Relaxed surfaces of AuPt2Li2In3Ti3 (I-4m2)

Miller indices refer to the conventional cell with roughly a = 4.4 Å, c = 18.9 Å. A slab's termination, or an adsorbate's site, needn't be the most stable one. Unless it was free, the lattice is the bulk crystal's, which may come from another functional.

A (110) slab (8 Au, 24 In, 16 Li, 16 Pt and 24 Ti atoms), relaxed in r2SCAN:
88
Lattice="6.2928 0 0 0 19.093 0 0 0 27.2857" pbc="T T F"
Li 2.866 6.018 6.628
Li 0.305 3.743 6.665
Au 5.904 18.88 7.564
Pt 2.962 3.359 7.655
Pt 0.258 6.488 7.689
In 1.383 1.519 8.715
In 1.519 14.169 8.721
In 4.37 17.014 8.713
In 4.755 4.91 8.811
In 1.911 8.283 8.788
In 4.81 11.189 8.807
Ti 4.674 1.741 8.874
Ti 1.61 4.915 8.974
Ti 4.741 8.065 8.995
Ti 1.218 17.313 8.994
Ti 1.938 11.219 9.067
Ti 4.686 14.116 9.084
Au 3.056 18.981 10.285
Li 3.094 3.228 10.442
Pt 6.223 3.183 10.47
Li 0.085 6.545 10.457
Au 0.091 9.631 10.485
Pt 6.265 15.764 10.534
Pt 3.224 6.479 10.556
Li 0.092 12.663 10.62
Li 3.004 15.713 10.582
Pt 3.153 12.74 10.67
Ti 1.507 1.53 11.899
In 4.619 1.472 11.918
In 1.564 4.813 12.003
Ti 4.736 4.816 11.975
In 1.545 17.499 12.031
Ti 4.671 17.455 11.995
Ti 1.649 8.038 12.072
In 4.818 8.077 12.106
In 1.596 11.085 12.226
Ti 4.752 11.129 12.188
Ti 1.555 14.264 12.209
In 4.731 14.284 12.221
Pt 3.132 3.145 13.501
Li 6.259 3.15 13.468
Au 6.225 19.078 13.528
Pt 0.042 6.395 13.633
Li 3.181 6.39 13.577
Pt 3.104 15.941 13.653
Li 6.259 15.936 13.708
Au 3.215 9.531 13.758
Pt 0.015 12.691 13.784
Li 3.181 12.697 13.818
In 1.551 1.539 15.059
Ti 4.687 1.583 15.098
Ti 1.592 4.717 15.077
In 4.708 4.738 15.065
Ti 1.497 17.584 15.214
In 4.622 17.623 15.18
Ti 4.769 7.909 15.291
In 1.601 7.952 15.255
In 1.582 14.359 15.283
Ti 4.703 14.363 15.31
In 4.82 11.019 15.368
Ti 1.639 11.076 15.387
Pt 6.286 3.193 16.615
Li 3.054 3.117 16.665
Li 0.142 6.167 16.703
Pt 6.216 16.025 16.73
Au 3.055 0.085 16.8
Pt 3.175 6.217 16.752
Pt 3.216 12.729 16.816
Li 0.053 12.774 16.843
Li 3.061 16.091 16.828
Au 0.091 9.435 17
Ti 1.209 1.672 18.219
Ti 4.754 4.569 18.202
Ti 1.928 7.767 18.292
Ti 1.537 14.462 18.312
Ti 4.698 17.612 18.291
Ti 4.765 11.287 18.412
In 4.629 1.642 18.479
In 4.684 14.457 18.475
In 1.236 17.829 18.498
In 1.627 4.623 18.565
In 5.07 7.468 18.573
In 1.764 11.066 18.571
Pt 0.185 12.906 19.631
Pt 2.888 16.035 19.597
Au 3.535 9.334 19.722
Li 2.842 13.29 20.621
Li 0.281 15.564 20.657

A (110) slab (8 Au, 24 In, 16 Li, 16 Pt and 24 Ti atoms), relaxed in r2SCAN:
88
Lattice="6.2928 0 0 0 19.093 0 0 0 27.2857" pbc="T T F"
Li 2.864 5.987 6.621
Li 0.261 3.63 6.715
Au 5.928 18.925 7.549
Pt 2.987 3.34 7.66
Pt 0.259 6.455 7.68
In 1.522 14.187 8.721
In 4.396 17.05 8.703
In 1.401 1.521 8.751
In 4.757 4.9 8.831
In 1.897 8.267 8.779
In 4.792 11.19 8.8
Ti 4.682 1.722 8.889
Ti 1.61 4.894 8.98
Ti 4.727 8.051 8.987
Ti 1.237 17.323 8.984
Ti 1.92 11.226 9.059
Ti 4.679 14.135 9.069
Au 3.066 18.983 10.304
Li 3.104 3.225 10.462
Pt 6.234 3.188 10.484
Li 0.087 6.538 10.46
Au 0.085 9.628 10.467
Pt 6.264 15.778 10.53
Pt 3.222 6.477 10.552
Li 0.08 12.68 10.606
Li 3.009 15.737 10.569
Pt 3.149 12.746 10.659
Ti 1.517 1.535 11.92
In 4.629 1.478 11.935
In 1.571 4.815 12.014
Ti 4.739 4.819 11.987
In 1.543 17.504 12.035
Ti 4.674 17.464 11.997
Ti 1.645 8.038 12.069
In 4.816 8.079 12.1
In 1.588 11.09 12.208
Ti 4.747 11.134 12.173
Ti 1.553 14.275 12.197
In 4.727 14.294 12.208
Pt 3.136 3.15 13.517
Li 6.264 3.157 13.485
Au 6.232 19.082 13.545
Pt 0.041 6.399 13.632
Li 3.183 6.395 13.582
Au 3.207 9.536 13.741
Pt 3.105 15.946 13.653
Li 6.256 15.942 13.704
Pt 0.01 12.696 13.769
Li 3.175 12.704 13.8
In 1.558 1.543 15.078
Ti 4.692 1.587 15.113
Ti 1.594 4.728 15.088
In 4.712 4.747 15.078
Ti 1.501 17.584 15.217
In 4.623 17.625 15.186
Ti 4.765 7.918 15.289
In 1.603 7.957 15.251
In 1.576 14.362 15.272
Ti 4.7 14.365 15.299
In 4.81 11.025 15.35
Ti 1.629 11.081 15.366
Pt 6.291 3.2 16.627
Li 3.066 3.134 16.68
Li 0.137 6.19 16.717
Pt 6.218 16.023 16.734
Au 3.061 0.082 16.818
Pt 3.175 6.231 16.756
Pt 3.205 12.734 16.802
Li 0.043 12.771 16.824
Li 3.059 16.084 16.825
Au 0.08 9.436 16.981
Ti 1.226 1.679 18.227
Ti 4.76 4.588 18.216
Ti 1.909 7.777 18.301
Ti 1.536 14.44 18.306
Ti 4.712 17.598 18.299
Ti 4.758 11.268 18.397
In 4.647 1.644 18.486
In 1.745 11.067 18.535
In 4.683 14.447 18.455
In 1.249 17.813 18.507
In 1.624 4.641 18.564
In 5.043 7.504 18.582
Pt 0.16 12.886 19.626
Pt 2.887 16.001 19.606
Au 3.511 9.378 19.737
Li 2.885 13.177 20.571
Li 0.283 15.533 20.665
